Relaxed structures: Fm-3m Pt(111) on Pm-3m MgAu(111)

3 cells of Pt(111) on 1 of MgAu(111), with [11-2] along [10-1]; the film is strained by −4.5% and −4.5% in the plane and +6.0% along its normal. The learned potential PET-MAD placed the film on the substrate, for up to three pairs of terminations. DFT then relaxed up to 6 Å on each side of the interface, with the rest of the substrate held and the rest of the film rigid, and the same atoms of each slab alone.

The interface (Au7Mg7Pt18), relaxed in r2SCAN+rVV10:
32
Lattice="4.6009 0 0 -2.3004 3.9845 0 0 0 40.32" pbc="T T F"
Au 2.302 1.326 7.188
Mg -2.299 3.984 7.805
Au 0 2.657 8.661
Mg 2.301 1.328 9.793
Au -2.3 3.984 10.669
Mg 0.001 2.656 11.567
Au 2.3 1.328 12.541
Mg 0 0 13.48
Au -0.026 2.666 14.436
Mg 2.271 1.351 15.356
Au 4.577 0.028 16.258
Mg -0.002 2.69 17.282
Au 2.321 1.392 18.098
Mg 0.024 0.06 18.94
Pt -0.714 2.289 20.487
Pt 1.6 0.97 20.819
Pt 1.554 3.591 21.286
Pt 0.463 1.831 23.268
Pt 2.76 0.522 23.536
Pt -1.801 3.157 23.556
Pt 1.664 1.213 25.905
Pt -0.617 2.531 25.883
Pt 1.672 3.868 25.963
Pt 2.923 0.694 28.34
Pt 0.623 2.022 28.34
Pt -1.677 3.35 28.34
Pt -0.146 0.688 30.738
Pt 2.155 2.016 30.738
Pt -0.146 3.344 30.738
Pt 1.383 0.688 33.191
Pt -0.917 2.016 33.191
Pt 1.383 3.345 33.191

The strained slab of Fm-3m Pt(111) alone (Pt18), relaxed in r2SCAN+rVV10:
18
Lattice="4.6009 0 0 -2.3004 3.9845 0 0 0 25.6" pbc="T T F"
Pt 1.512 0.908 6.779
Pt -0.788 2.237 6.78
Pt 1.512 3.565 6.779
Pt 2.824 0.529 9.207
Pt 0.524 1.857 9.207
Pt -1.777 3.185 9.207
Pt 1.716 1.269 11.614
Pt -0.585 2.597 11.614
Pt 1.716 3.925 11.614
Pt 2.939 0.729 14.022
Pt 0.638 2.058 14.022
Pt -1.662 3.386 14.022
Pt -0.131 0.723 16.42
Pt 2.17 2.051 16.42
Pt -0.131 3.379 16.42
Pt 1.399 0.724 18.873
Pt -0.902 2.052 18.873
Pt 1.399 3.38 18.873

The interface (Au7Mg7Pt18), relaxed in r2SCAN+rVV10:
32
Lattice="4.6009 0 0 -2.3004 3.9845 0 0 0 40.32" pbc="T T F"
Mg -0.001 2.656 7.066
Au 2.303 1.327 7.929
Mg 2.3 3.984 8.817
Au -0.002 2.655 9.858
Mg 2.301 1.327 10.739
Au 2.299 3.983 11.671
Mg 0 2.656 12.632
Au 2.3 1.328 13.571
Mg -2.293 3.975 14.521
Au 0.03 2.631 15.475
Mg 2.313 1.309 16.288
Au 2.274 3.979 17.334
Mg -0.045 2.646 18.726
Au 2.246 1.311 18.846
Pt 3.823 1.322 21.1
Pt 1.511 2.666 21.122
Pt -0.8 3.971 21.135
Pt 2.93 0.201 23.565
Pt 0.626 1.531 23.556
Pt 2.931 2.858 23.571
Pt -0.431 0.819 25.978
Pt 1.867 2.147 25.981
Pt -0.433 3.476 25.992
Pt 3.112 0.082 28.401
Pt 0.812 1.41 28.401
Pt -1.489 2.738 28.401
Pt 0.043 0.076 30.799
Pt 2.343 1.404 30.799
Pt 0.043 2.732 30.799
Pt 1.572 0.076 33.252
Pt -0.728 1.405 33.252
Pt 1.572 2.733 33.252
